Relaxed structures: amorphous SiO2/HfO2 with an oxide layer of 50% Sc and 50% Tl

Each slab has the added oxide between SiO2 below and HfO2 above. Learned potentials melted, quenched and relaxed it. DFT then relaxed only its middle, for up to 12 steps.

A slab (Hf24O104Sc4Si24Tl4), relaxed in r2SCAN:
160
Lattice="10.5 0 0 0 10.5 0 0 0 29" pbc="T T F"
O 0.461 9.756 5.174
O 0.655 1.933 5.279
O 9.621 7.134 5.369
O 3.019 0.403 5.606
O 9.746 4.379 5.673
Si 1.363 0.512 5.783
Si 9.87 8.713 5.867
O 8.379 9.39 5.857
Si 10.28 2.947 6.264
Si 9.252 5.818 6.316
O 5.738 10.232 6.286
O 7.651 5.815 6.722
O 3.642 8.702 6.724
Si 4.124 10.233 6.664
O 8.962 2.128 6.802
O 4.944 6.432 6.8
Si 7.14 9.61 6.914
O 2.16 6.698 7.263
O 0.056 8.493 7.32
O 1.25 0.537 7.399
Si 3.674 7.267 7.435
Si 6.43 6.566 7.514
O 0.745 3.134 7.579
O 6.796 8.162 7.578
O 10.139 5.967 7.673
Si 0.728 7.141 7.915
O 7.773 0.113 8.027
O 4.055 0.388 8.157
Si 8.644 1.46 8.254
Si 0.999 1.764 8.436
O 7.719 2.662 8.963
O 6.143 5.999 9.036
O 3.961 7.389 9.03
O 10.053 1.334 9.077
O 2.277 1.833 9.433
O 0.85 7.266 9.489
Si 3.24 0.501 9.569
O 2.137 9.837 9.927
Si 5.106 6.771 10.038
O 8.717 7.096 10.469
Si 7.687 2.826 10.576
Si 10.318 7.052 10.712
O 4.353 0.523 10.775
O 6.088 7.809 10.824
O 8.161 1.306 10.896
O 8.627 4.018 11.141
O 4.324 5.844 11.114
O 0.221 5.58 11.277
O 6.323 3.08 11.416
Si 1.486 9.398 11.359
Si 7.589 7.708 11.517
O 0.183 8.439 11.523
O 0.252 2.768 11.72
O 8.102 9.252 11.673
Si 10.033 4.249 11.907
O 2.621 8.463 12.017
Si 8.016 0.268 12.094
O 1.187 0.282 12.194
Si 4.908 0.583 12.305
O 6.5 0.451 12.66
Si 0.219 1.486 12.744
Si 4.124 5.688 12.729
O 4.526 2.063 12.884
O 7.589 6.96 12.912
Si 5.766 3.155 12.96
O 9.257 0.746 13.06
O 4.306 9.922 13.248
O 5.288 4.67 13.251
O 2.726 5.098 13.251
O 4.414 7.184 13.379
Si 3.478 8.525 13.364
O 10.005 4.557 13.502
O 0.691 2.127 14.143
O 6.715 2.769 14.217
Sc 1.302 4.446 14.464
Tl 7.919 5.389 14.607
O 2.637 8.556 14.715
Tl 10.488 8.82 15.02
Tl 3.178 1.526 15.274
Tl 6.42 8.19 15.264
Sc 6.743 1.456 15.778
O 1.409 6.017 15.811
O 5.254 0.201 16.1
Sc 10.447 1.818 16.062
O 1.144 0.284 16.189
O 8.551 0.796 16.186
Sc 2.991 7.243 16.198
O 1.251 3.507 16.288
O 4.757 6.369 16.251
Hf 1.052 5.079 17.625
O 2.833 8.774 17.639
O 9.756 3.923 17.823
O 6.576 1.498 17.888
O 6.681 4.175 17.861
O 10.018 6.457 17.942
O 10.106 9.257 17.9
O 3.156 1.082 18.04
Hf 5.082 5.516 18.024
O 2.944 6.066 18.049
O 6.796 6.702 18.005
O 6.773 9.435 17.953
Hf 5.004 0.046 18.115
O 10.257 1.313 18.09
Hf 8.495 0.019 18.246
Hf 1.403 10.366 18.185
Hf 8.331 5.283 18.422
O 4.585 3.739 19.099
O 1.486 3.695 19.17
Hf 6.533 2.764 19.442
Hf 2.991 7.687 19.444
O 4.766 8.999 19.447
Hf 3.068 2.466 19.528
Hf 10.103 2.711 19.502
Hf 10.151 7.864 19.481
Hf 6.649 8.047 19.5
O 1.397 9.005 19.73
O 4.898 6.508 19.845
O 8.432 9.07 19.77
O 4.95 1.3 19.924
O 8.347 1.321 19.854
O 8.297 3.844 19.86
O 1.364 1.242 19.971
O 1.284 6.503 19.959
O 8.386 6.551 19.998
O 3.107 2.432 21.598
O 6.608 2.433 21.598
O 10.11 2.431 21.6
O 3.11 7.682 21.596
O 6.612 7.684 21.595
O 10.112 7.683 21.594
O 3.11 5.156 21.793
O 6.607 5.155 21.793
O 10.106 5.155 21.794
O 3.109 10.405 21.791
O 6.611 10.407 21.792
O 10.109 10.404 21.794
Hf 1.358 1.019 22.082
Hf 4.86 1.02 22.08
Hf 8.361 1.02 22.083
Hf 1.358 6.269 22.078
Hf 4.859 6.271 22.079
Hf 8.357 6.269 22.08
Hf 3.108 3.683 23.183
Hf 6.606 3.683 23.182
Hf 10.108 3.683 23.184
Hf 3.109 8.933 23.18
Hf 6.61 8.934 23.18
Hf 10.109 8.931 23.181
O 1.358 7.637 23.549
O 1.359 2.387 23.555
O 4.858 2.387 23.552
O 8.36 2.388 23.555
O 1.358 4.829 23.605
O 4.858 4.829 23.607
O 8.355 4.829 23.608
O 4.861 7.639 23.55
O 8.359 7.638 23.551
O 1.359 10.078 23.608
O 4.858 10.079 23.605
O 8.358 10.08 23.609

A slab (Hf24O104Sc4Si24Tl4), relaxed in r2SCAN:
160
Lattice="10.5 0 0 0 10.5 0 0 0 29" pbc="T T F"
O 3.448 8.718 5.212
O 6.03 9.548 5.342
O 0.634 7.739 5.367
O 8.596 8.468 5.701
O 4.009 0.845 5.809
Si 2.166 7.961 5.938
Si 4.506 9.771 5.923
O 7.993 0.663 5.974
O 9.42 3.087 6.092
Si 7.485 9.611 6.115
O 9.349 5.873 6.184
O 2.666 6.396 6.164
O 3.148 3.468 6.276
Si 9.773 7.464 6.256
O 10.472 0.589 6.358
Si 9.185 1.55 6.652
Si 3.411 1.947 6.871
Si 9.834 4.478 6.897
Si 2.521 4.906 6.872
O 0.948 4.583 7.046
O 1.863 9.152 7.053
Si 1.078 0.036 7.414
O 2.069 1.305 7.529
O 4.611 9.432 7.521
O 7.209 9.273 7.678
O 10.144 7.732 7.833
O 4.399 2.02 8.169
O 3.348 5.159 8.23
O 8.902 1.745 8.252
O 9.188 4.302 8.386
Si 5.838 8.989 8.476
O 0.243 10.16 8.754
O 5.655 7.423 8.864
Si 10.154 8.682 9.161
Si 9.242 2.932 9.318
Si 3.796 2.053 9.744
O 6.234 9.924 9.747
O 8.669 8.687 9.841
Si 3.345 5.131 9.861
O 2.389 1.262 10.108
O 0.179 2.711 10.095
O 3.485 3.573 10.231
O 0.701 7.997 10.159
Si 6.022 6.71 10.287
O 8.087 2.887 10.45
O 1.98 5.725 10.5
O 4.658 5.87 10.536
O 7.38 5.869 10.562
O 4.936 1.459 10.684
Si 7.396 9.268 10.672
Si 1.027 1.58 10.956
Si 0.934 6.782 11.194
O 6.371 8.039 11.227
O 10.44 0.391 11.258
O 9.979 6.092 11.497
Si 8.387 5.939 11.918
O 8.047 10.123 11.853
Si 7.875 2.957 12.06
Si 5.276 1.297 12.267
Si 9.362 0.371 12.485
O 1.508 1.91 12.5
O 6.405 2.473 12.517
O 1.62 7.402 12.506
O 8.207 4.444 12.569
O 5.642 10.314 12.664
O 8.927 1.954 12.822
O 2.535 9.943 12.842
O 7.889 7.037 12.962
O 3.967 1.773 13.12
Sc 5.949 8.476 13.298
Si 2.555 0.974 13.397
O 4.088 7.819 13.412
Si 2.572 8.389 13.435
Tl 4.067 4.658 13.565
O 9.774 10.354 13.914
Tl 9.262 7.964 14.792
O 1.901 8.375 14.892
O 2.344 1.011 14.997
O 6.855 8.701 14.993
Sc 9.406 1.75 15.291
O 5.093 0.592 15.692
Tl 6.9 5.053 15.73
O 4.06 3.812 15.778
Tl 1.407 5.517 15.753
O 9.158 3.596 16.135
O 8.014 0.911 16.332
Hf 3.802 1.971 16.291
Sc 1.489 9.753 16.267
O 0.11 0.725 16.415
Hf 6.546 10.021 16.384
O 2.463 2.671 17.652
O 2.711 9.235 17.681
O 5.11 2.493 17.846
O 0.035 5.888 17.849
O 2.716 5.889 17.801
O 8.008 5.928 17.834
O 0.132 9.09 17.832
O 5.479 9.06 17.806
O 8.073 9.155 17.793
O 5.267 5.81 17.91
Hf 9.393 0.369 18.061
Hf 9.289 4.157 18.101
Hf 3.908 4.241 18.237
O 10.116 2.307 18.349
Sc 3.944 7.631 18.29
Hf 9.204 7.524 18.386
O 7.58 0.738 19.044
O 7.597 3.82 19.15
Hf 1.365 2.369 19.432
Hf 6.577 5.804 19.423
Hf 6.26 2.2 19.478
Hf 1.382 5.88 19.482
Hf 6.548 9.314 19.495
Hf 1.493 9.389 19.482
O 2.326 0.67 19.586
O 2.51 4.125 19.719
O 2.516 7.603 19.731
O 7.75 7.554 19.769
O 10.308 0.253 19.882
O 5.175 4.111 19.92
O 10.451 4.25 19.884
O 10.462 7.506 19.944
O 5.242 7.562 19.915
O 5.289 0.466 20.002
O 1.107 2.307 21.588
O 6.357 2.297 21.589
O 1.11 5.795 21.583
O 6.359 5.799 21.586
O 1.109 9.298 21.587
O 6.36 9.293 21.589
O 3.832 2.296 21.782
O 9.08 2.301 21.78
O 3.834 5.796 21.779
O 9.083 5.799 21.776
O 3.834 9.295 21.779
O 9.085 9.302 21.782
Hf 4.948 0.546 22.073
Hf 10.198 0.552 22.072
Hf 4.949 4.048 22.072
Hf 10.201 4.05 22.07
Hf 4.952 7.546 22.072
Hf 10.201 7.548 22.067
Hf 2.364 2.298 23.171
Hf 7.614 2.298 23.172
Hf 2.365 5.796 23.168
Hf 7.617 5.797 23.17
Hf 2.365 9.295 23.17
Hf 7.615 9.296 23.171
O 6.321 0.547 23.542
O 1.071 0.553 23.541
O 1.072 4.054 23.545
O 6.324 4.051 23.542
O 1.073 7.547 23.539
O 6.324 7.548 23.546
O 3.511 0.544 23.595
O 8.762 0.549 23.598
O 3.514 4.046 23.596
O 8.765 4.048 23.595
O 3.514 7.546 23.596
O 8.765 7.547 23.592

A slab (Hf24O104Sc4Si24Tl4), relaxed in r2SCAN:
160
Lattice="10.5 0 0 0 10.5 0 0 0 29" pbc="T T F"
O 6.463 9.793 5.31
O 0.962 0.732 5.363
O 8.982 10.395 5.371
O 8.366 7.775 5.548
O 3.79 0.089 5.591
O 9.45 2.54 5.612
O 7.145 3.904 5.691
O 9.337 5.275 5.921
Si 7.912 9.303 5.889
Si 9.97 1.032 5.971
O 4.889 5.607 5.994
O 4.597 8.189 6.038
Si 5.062 9.721 6.148
Si 2.286 0.317 6.227
O 4.737 3.018 6.234
Si 8.681 3.822 6.258
Si 5.747 4.28 6.425
Si 9.066 6.73 6.602
Si 4.341 6.861 6.899
O 0.046 7.358 6.933
O 1.889 9.407 6.939
O 2.49 1.681 7.101
O 2.732 6.909 7.244
Si 3.699 2.698 7.423
Si 1.471 7.931 7.496
O 7.829 9.237 7.522
O 9.979 0.842 7.587
O 5.452 10.163 7.687
O 8.748 3.639 7.878
O 8.011 6.479 7.862
O 3.157 4.156 7.964
O 6.177 4.528 7.976
O 5.326 6.929 8.208
O 4.516 2.015 8.642
O 0.675 4.201 8.602
Si 6.609 5.971 8.583
Si 6.807 9.943 8.577
O 7.679 0.758 9
Si 2.114 4.712 9.036
Si 9.309 0.79 9.062
O 1.12 8.047 9.063
Si 9.713 3.693 9.171
O 9.771 2.188 9.78
O 6.515 8.935 9.842
O 9.806 9.933 9.786
O 7.057 6.098 10.124
Si 4.239 1.581 10.175
O 9.298 4.791 10.246
Si 0.122 8.595 10.228
O 2.783 0.793 10.28
O 2.47 5.498 10.284
O 5.391 0.508 10.488
O 3.849 8.895 10.585
O 9.546 7.422 10.672
Si 8.542 6.096 10.865
Si 5.375 9.435 10.897
O 4.472 2.811 11.197
Si 2.684 9.909 11.195
O 1.235 9.168 11.298
O 8.194 5.811 12.392
Tl 3.678 5.949 12.493
O 5.601 9.331 12.493
O 3.202 10.368 12.645
Si 5.029 2.866 12.769
O 6.189 4.017 12.863
O 5.375 1.347 13.224
Si 4.677 10.368 13.43
Tl 10.453 1.511 13.564
O 3.769 3.423 13.592
Si 7.495 4.835 13.552
O 8.514 3.683 14.012
Tl 0.395 5.106 14.034
O 7.188 5.827 14.781
O 1.938 1.925 14.893
O 4.307 9.951 14.903
Si 3.024 3.14 15.076
O 7.46 8.843 15.182
O 2.505 4.602 15.441
Tl 2.686 7.086 15.634
O 9.531 1.573 15.748
Sc 3.005 0.5 16.046
O 4.078 2.251 15.978
Sc 8.227 3.151 15.987
O 9.79 5.64 15.987
Hf 8.28 7.211 16.015
O 6.947 1.635 16.075
O 9.753 8.801 16.124
Hf 8.229 10.448 16.114
O 1.532 0.03 17.43
O 6.729 3.906 17.474
O 6.735 7.104 17.544
Sc 5.509 2.116 17.551
O 1.328 7.089 17.642
O 6.926 10.078 17.626
O 4.223 0.017 17.703
O 9.278 3.524 17.749
O 1.292 3.591 17.76
O 4.159 7.107 17.758
O 9.378 0.128 17.914
O 9.273 7.127 17.917
Sc 0.141 1.865 17.997
O 4.215 3.766 17.985
Hf 0.127 5.281 17.976
Hf 0.119 8.851 18.018
Hf 5.39 5.374 18.205
Hf 5.422 8.816 18.167
O 6.84 1.834 19.157
Hf 2.81 0.15 19.303
Hf 2.7 3.52 19.306
Hf 7.973 3.554 19.305
Hf 2.691 7.094 19.316
Hf 7.974 0.129 19.379
O 1.563 1.747 19.44
Hf 7.961 7.099 19.412
O 1.619 5.37 19.484
O 1.628 8.884 19.462
O 6.825 5.358 19.603
O 9.387 5.297 19.701
O 6.768 8.765 19.682
O 4.051 1.819 19.768
O 9.312 1.877 19.788
O 4.146 5.495 19.818
O 9.365 8.849 19.757
O 4.141 8.852 19.756
O 2.955 0.102 21.448
O 8.208 0.108 21.434
O 8.208 3.604 21.434
O 2.958 7.09 21.448
O 8.21 7.102 21.432
O 2.956 3.591 21.455
O 0.233 0.104 21.644
O 5.479 0.104 21.632
O 0.234 3.602 21.647
O 5.481 3.602 21.638
O 0.236 7.104 21.639
O 5.482 7.1 21.628
Hf 4.361 1.852 21.934
Hf 9.618 1.854 21.926
Hf 4.363 5.35 21.933
Hf 9.619 5.354 21.922
Hf 4.365 8.85 21.925
Hf 9.62 8.854 21.923
Hf 1.701 0.1 23.035
Hf 6.949 0.104 23.017
Hf 1.699 3.599 23.039
Hf 6.953 3.604 23.019
Hf 1.701 7.099 23.033
Hf 6.952 7.103 23.014
O 2.992 1.844 23.412
O 8.239 1.857 23.391
O 2.991 5.348 23.407
O 8.24 5.358 23.386
O 2.992 8.845 23.396
O 5.801 8.854 23.447
O 8.24 8.854 23.384
O 0.549 1.851 23.463
O 5.8 1.854 23.453
O 0.548 5.354 23.459
O 5.801 5.357 23.453
O 0.55 8.851 23.46

A slab (Hf24O104Sc4Si24Tl4), relaxed in r2SCAN:
160
Lattice="10.5 0 0 0 10.5 0 0 0 29" pbc="T T F"
O 3.967 4.629 5.126
O 3.258 1.998 5.362
O 1.226 3.705 5.418
O 4.621 7.228 5.459
Si 2.859 3.557 5.721
O 6.643 5.344 5.789
Si 5.016 5.669 5.873
O 6.356 9.007 6.124
O 9.648 1.973 6.19
O 9.304 4.615 6.169
O 8.404 7.239 6.227
O 3.869 9.921 6.178
Si 10.417 3.417 6.4
Si 4.815 8.59 6.393
O 8.76 9.915 6.351
Si 3.644 0.997 6.608
Si 8.084 5.656 6.554
Si 7.81 8.662 6.756
Si 8.967 0.831 7.138
O 5.014 1.647 7.197
O 2.965 3.715 7.333
O 4.716 5.544 7.451
O 7.546 1.38 7.697
O 2.458 1.23 7.75
O 0.539 3.223 7.919
O 4.599 8.04 7.923
O 2.336 6.853 8.107
O 8.011 5.58 8.183
Si 6.07 1.26 8.344
Si 2.073 2.758 8.285
Si 3.93 6.607 8.349
O 9.85 0.458 8.433
O 7.625 8.585 8.389
O 5.637 10.237 8.712
O 10.43 6.488 8.907
O 0.984 8.976 8.998
Si 1.228 7.404 9.163
Si 9.039 5.811 9.405
Si 6.594 9.163 9.517
O 5.945 2.159 9.657
Si 0.115 10.197 9.652
O 2.583 3.141 9.755
O 4.101 6.074 9.854
O 9.263 4.314 10.001
O 0.976 0.991 10.248
O 5.792 8.012 10.345
O 8.427 6.706 10.6
O 1.849 7.182 10.68
O 7.293 9.983 10.745
O 9.899 9.527 10.902
Si 3.161 6.352 11.132
Si 5.961 2.425 11.242
Si 2.997 3.413 11.28
Si 8.807 3.758 11.448
O 7.255 3.317 11.544
O 4.557 3.158 11.599
Si 0.667 1.661 11.694
O 2.7 4.937 11.721
O 9.822 2.568 11.798
Si 5.616 7.667 11.925
O 5.997 1.136 12.208
O 1.982 2.529 12.176
Si 8.285 6.484 12.221
O 4.094 7.137 12.206
Si 6.851 10.251 12.302
Tl 2.976 9.995 12.441
O 8.911 4.995 12.493
O 6.656 6.558 12.456
O 5.765 9.074 12.741
O 0.544 0.562 12.829
Sc 9.93 9.353 12.902
O 9.073 7.52 13.1
O 8.041 10.207 13.357
O 1.1 8.508 13.637
Tl 0.688 6.054 13.796
Tl 5.012 4.42 14.624
Tl 0.651 2.188 14.855
O 7.277 4.442 14.959
O 2.964 10.382 14.964
O 9.894 9.884 15.179
Hf 1.365 9.23 15.466
Sc 7.933 9.63 15.504
O 6.28 8.079 15.6
O 6.183 0.244 15.662
O 9.702 5.604 15.736
O 3.028 7.867 15.72
Hf 4.6 9.286 15.775
Si 8.441 4.606 15.996
O 8.815 3.243 16.852
O 0.92 8.041 17.104
O 8.357 8.133 17.104
O 1.265 0.118 17.28
O 8.162 0.362 17.341
O 4.543 2.603 17.278
O 4.705 5.565 17.256
O 4.395 0.048 17.416
O 1.202 2.663 17.39
O 7.916 5.511 17.36
Hf 6.422 7.037 17.392
Hf 6.167 1.237 17.495
O 1.27 5.556 17.476
Hf 2.928 6.821 17.546
O 4.658 8.07 17.477
Hf 9.944 6.712 17.561
Hf 2.857 1.516 17.835
Sc 9.917 1.617 17.758
O 6.599 2.916 18.644
Hf 4.717 4.186 18.802
Hf 1.193 4.103 18.894
Hf 8.158 4.126 18.94
Hf 1.084 9.343 18.906
Hf 8.237 9.388 18.868
O 2.735 8.167 19.024
O 6.584 8.189 19.004
O 9.893 8.177 19.132
Sc 4.611 9.288 19.062
O 2.941 2.986 19.207
O 9.87 2.965 19.2
O 9.865 5.499 19.238
O 6.336 0.228 19.257
O 9.932 0.231 19.318
O 3.039 5.474 19.299
O 2.819 0.244 19.406
O 6.388 5.405 19.366
O 1.16 4.334 21.009
O 4.662 4.335 21.011
O 8.155 4.336 21.013
O 1.158 9.585 21.008
O 4.662 9.585 21.013
O 8.159 9.587 21.011
O 1.162 1.61 21.204
O 4.663 1.612 21.204
O 8.157 1.613 21.206
O 1.16 6.862 21.204
O 4.663 6.862 21.205
O 8.158 6.864 21.203
Hf 2.912 0.496 21.491
Hf 6.41 0.495 21.496
Hf 9.909 0.496 21.493
Hf 2.91 5.747 21.49
Hf 6.411 5.745 21.494
Hf 9.909 5.747 21.493
Hf 1.162 3.082 22.592
Hf 4.662 3.082 22.595
Hf 8.159 3.081 22.597
Hf 1.161 8.335 22.593
Hf 4.663 8.331 22.596
Hf 8.161 8.332 22.595
O 2.913 1.934 23.019
O 6.409 1.931 23.026
O 9.91 1.932 23.019
O 2.908 4.376 22.962
O 6.41 4.375 22.969
O 9.912 4.373 22.963
O 2.913 7.186 23.017
O 6.411 7.183 23.022
O 9.909 7.184 23.019
O 2.907 9.627 22.965
O 6.414 9.626 22.971
O 9.912 9.626 22.968

A slab (Hf24O104Sc4Si24Tl4), relaxed in r2SCAN:
160
Lattice="10.5 0 0 0 10.5 0 0 0 29" pbc="T T F"
O 2.502 4.258 5.125
O 5.231 5.897 5.347
O 10.445 3.09 5.543
Si 3.899 4.96 5.774
O 7.493 2.953 5.968
O 7.966 6.501 6.003
Si 1.437 3.488 6.138
O 4.702 3.563 6.102
Si 9.06 3.06 6.483
Si 6.396 6.218 6.491
O 0.376 6.528 6.516
O 3.147 6.063 6.747
O 2.119 2.193 6.802
Si 6.14 3.351 6.851
Si 9.309 6.097 6.886
O 9.16 4.525 7.128
O 5.918 7.503 7.346
O 6.425 4.864 7.428
Si 1.668 5.991 7.437
O 9.197 1.808 7.517
O 1.319 4.409 7.497
O 5.834 2.175 7.92
O 5.696 10.062 8.085
O 3.481 0.656 8.166
O 9.209 6.753 8.335
Si 2.323 1.757 8.354
Si 6.169 8.598 8.506
Si 5.029 0.92 8.585
O 7.749 8.847 8.697
O 0.892 1.212 8.876
O 1.892 6.64 8.917
Si 9.854 1.72 8.999
Si 8.933 7.963 9.354
O 2.964 2.68 9.554
O 9.876 3.193 9.691
O 10.165 8.935 9.659
O 5.37 8.024 9.806
O 9.227 0.749 10.105
O 5.093 1.284 10.169
Si 1.784 6.247 10.478
O 1.4 4.69 10.583
Si 3.845 2.124 10.838
Tl 6.549 5.215 10.834
O 8.507 7.25 10.76
O 3.302 6.556 10.914
Si 10 10.018 10.907
Si 0.02 3.935 10.975
Si 4.246 7.868 10.989
O 3.346 9.19 10.993
O 0.644 7.027 11.339
O 9.411 5.029 11.439
O 0.983 10.257 11.511
O 4.364 3.355 11.742
O 3.082 1.127 11.819
Si 9.622 6.616 11.811
Si 2.506 10.132 12.045
O 9.054 9.582 12.09
O 0.336 2.992 12.233
O 5.099 7.571 12.32
Tl 6.788 9.832 12.628
Tl 7.539 2.718 12.875
Si 4.01 3.693 13.346
O 9.296 6.903 13.327
O 4.045 5.312 13.383
O 2.733 9.594 13.535
Si 5.042 6.561 13.644
O 2.542 3.144 13.691
Si 0.954 3.441 13.711
O 6.544 6.009 13.659
O 0.781 5.059 13.903
O 5.075 2.945 14.272
Tl 10.271 9.502 14.396
O 0.189 2.533 14.761
O 8.012 4.14 14.835
Hf 8.128 6.285 14.873
O 4.579 7.448 14.876
O 7.349 1.433 15.018
O 1.56 7.481 15.045
O 7.615 8.479 15.048
Si 0.934 5.994 15.269
Hf 3.172 8.743 15.37
Sc 6.368 3.244 15.788
O 4.965 10.085 15.846
Sc 9.132 2.259 15.895
O 9.932 5.978 15.984
Hf 7.033 10.071 16.012
O 1.968 5.194 16.206
O 2.318 10.454 16.297
O 8.975 0.361 16.552
O 5.274 4.75 16.561
Sc 4.015 1.109 16.778
O 7.5 6.117 16.834
O 8.008 3.257 17.274
O 5.814 1.856 17.518
O 3.093 8.256 17.521
Si 6.109 5.605 17.586
O 3.106 2.876 17.683
O 0.027 3.434 17.771
O 0.046 8.717 17.939
O 7.248 9.351 17.925
Hf 1.92 4.527 18.005
Hf 8.976 5.011 18.033
Hf 1.8 9.794 18.112
O 5.533 6.92 18.356
Sc 9.134 10.216 18.392
O 3.467 0.44 18.715
O 0.362 5.78 18.709
O 6.806 4.749 18.783
O 0.531 0.671 18.868
Hf 6.974 2.713 19.044
O 3.138 5.673 19.08
O 8.543 6.647 19.196
O 8.507 1.366 19.324
Hf 3.673 7.505 19.309
Hf 7.001 8.036 19.4
Hf 3.49 2.238 19.537
Hf 10.308 2.402 19.508
Hf 10.381 7.511 19.516
O 1.735 3.285 19.943
O 8.838 3.811 19.886
O 1.834 8.531 19.89
O 5.182 3.113 19.977
O 5.216 8.727 20.041
O 8.816 8.941 20.035
O 3.487 2.306 21.628
O 6.989 2.308 21.627
O 10.49 2.306 21.628
O 3.489 7.556 21.631
O 6.992 7.557 21.63
O 10.491 7.556 21.63
O 3.494 4.833 21.824
O 6.995 4.835 21.822
O 10.496 4.833 21.825
O 3.493 10.082 21.824
O 6.994 10.083 21.822
O 10.494 10.082 21.824
Hf 1.744 3.718 22.114
Hf 5.244 3.719 22.112
Hf 8.744 3.72 22.112
Hf 1.743 8.969 22.116
Hf 5.243 8.97 22.113
Hf 8.743 8.97 22.114
Hf 3.494 1.055 23.213
Hf 6.995 1.056 23.211
Hf 10.494 1.055 23.212
Hf 3.496 6.303 23.215
Hf 6.996 6.304 23.214
Hf 10.496 6.304 23.215
O 1.74 2.348 23.587
O 5.241 2.349 23.583
O 8.741 2.349 23.584
O 1.747 5.156 23.639
O 5.247 5.158 23.638
O 8.745 5.158 23.638
O 1.741 7.598 23.59
O 5.242 7.599 23.586
O 8.744 7.599 23.588
O 1.745 10.407 23.638
O 5.246 10.408 23.637
O 8.744 10.408 23.638

A slab (Hf24O104Sc4Si24Tl4), relaxed in r2SCAN:
160
Lattice="10.5 0 0 0 10.5 0 0 0 29" pbc="T T F"
O 4.016 4.548 5.36
O 9.2 5.596 5.431
O 5.059 8.904 5.44
O 1.372 5.433 5.479
O 3.246 7.139 5.539
O 6.581 5.103 5.566
O 7.426 7.683 5.605
O 5.934 2.507 5.723
O 7.062 10.428 5.678
O 8.515 2.015 5.827
O 2.529 9.743 5.818
Si 2.9 5.617 5.947
O 0.161 3.307 5.999
Si 5.436 4.038 6.031
Si 7.759 6.128 6.014
O 0.315 0.647 6.129
Si 3.629 8.592 6.111
Si 6.535 8.962 6.106
Si 0.003 4.905 6.153
Si 7.073 1.446 6.257
Si 9.963 1.967 6.529
Si 1.467 10.311 6.902
O 5.168 4.098 7.646
O 2.956 5.472 7.572
O 7.894 6.068 7.625
O 0.84 8.974 7.621
O 3.792 8.636 7.747
O 6.391 8.9 7.745
O 10.377 5.223 7.751
O 7.075 1.338 7.875
O 2.117 0.875 7.976
O 9.82 1.981 8.149
O 5.305 6.587 8.106
Si 4.356 5.309 8.37
O 4.625 1.343 8.455
Si 5.158 8.145 8.488
Si 9.157 5.873 8.604
Si 6.082 1.653 9.079
O 9.681 7.365 9.105
Si 0.091 8.742 9.083
Si 3.211 0.995 9.166
O 9.704 10.115 9.408
Si 9.702 1.256 9.58
O 6.367 3.156 9.616
O 8.634 4.777 9.752
O 4.147 5.133 9.946
O 3.593 10.146 9.991
O 5.368 8.408 10.068
O 6.195 0.489 10.215
O 1.251 8.63 10.216
O 8.422 1.998 10.251
Si 7.782 3.497 10.347
O 2.699 1.933 10.373
Si 5.063 9.905 10.618
O 0.265 1.72 10.666
Si 1.598 1.562 11.544
Si 4.043 4.84 11.547
O 4.525 3.241 11.774
Si 1.509 8.908 11.805
O 7.375 3.7 11.908
O 1.552 0 12.044
O 2.704 5.466 12.114
O 5.053 10.059 12.203
O 5.375 5.285 12.506
Si 5.885 3.701 12.598
O 0.566 7.927 12.64
O 2.96 8.445 12.57
O 1.669 2.444 12.858
Tl 7.951 10.473 13.042
Si 4.259 9.171 13.314
Sc 1.934 6.637 13.551
O 5.233 8.022 13.806
O 5.981 2.817 13.948
Tl 8.78 6.936 14.184
O 3.927 10.253 14.506
Sc 1.956 3.076 14.71
O 2.297 4.993 14.787
O 6.558 10.457 14.934
Hf 5.179 1.366 15.113
O 0.653 6.885 15.143
Tl 5.037 5.518 15.458
Sc 5.674 8.719 15.638
O 3.521 2.437 15.739
Tl 1.326 9.594 15.677
O 3.853 7.695 16.13
O 7.302 7.683 16.088
O 0.557 3.429 16.16
Hf 1.078 5.437 16.445
O 5.558 1.522 17.07
O 9.461 0.709 17.528
O 2.57 4.491 17.62
O 9.977 5.917 17.703
O 5.631 9.142 17.75
O 2.466 9.489 17.774
Hf 3.852 2.674 17.872
O 8.909 3.425 17.881
O 5.586 3.889 17.867
O 2.058 1.681 17.962
Hf 0.12 2.265 17.981
O 5.505 6.642 17.995
O 1.67 6.964 18.023
Hf 7.252 7.696 18.074
Hf 3.712 7.847 18.1
Sc 7.169 2.529 18.154
O 9.343 8.293 18.155
Si 0.154 7.392 18.737
Hf 9.229 10.168 19.24
O 7.394 0.89 19.282
O 4.113 1.128 19.296
Hf 9.139 4.853 19.331
O 7.55 6.117 19.285
Hf 2.244 0.085 19.361
Hf 5.572 5.164 19.383
Hf 5.667 10.329 19.393
Hf 2.132 5.211 19.471
O 0.314 0.89 19.641
O 0.434 3.654 19.633
O 3.745 6.342 19.62
O 0.523 8.792 19.727
O 3.791 3.76 19.777
O 7.346 8.921 19.776
O 3.929 9.07 19.844
O 7.299 3.682 19.852
O 0.23 6.261 19.955
O 2.132 4.808 21.463
O 5.634 4.81 21.463
O 9.132 4.808 21.462
O 2.131 10.061 21.475
O 5.634 10.059 21.473
O 9.13 10.06 21.478
O 2.132 2.28 21.662
O 5.63 2.281 21.663
O 9.131 2.281 21.664
O 2.132 7.534 21.667
O 5.631 7.533 21.666
O 9.132 7.533 21.668
Hf 0.382 3.395 21.944
Hf 3.881 3.394 21.946
Hf 7.38 3.395 21.945
Hf 0.382 8.648 21.959
Hf 3.882 8.646 21.957
Hf 7.382 8.647 21.958
Hf 2.131 6.056 23.049
Hf 5.631 6.056 23.049
Hf 9.131 6.055 23.049
Hf 2.131 0.811 23.057
Hf 5.631 0.809 23.056
Hf 9.13 0.813 23.058
O 0.381 4.76 23.419
O 3.883 4.76 23.42
O 7.384 4.761 23.419
O 0.383 10.014 23.434
O 3.886 10.012 23.431
O 7.379 10.014 23.434
O 0.382 1.956 23.474
O 3.88 1.954 23.477
O 7.379 1.956 23.475
O 0.382 7.2 23.478
O 3.88 7.2 23.479
O 7.379 7.201 23.478
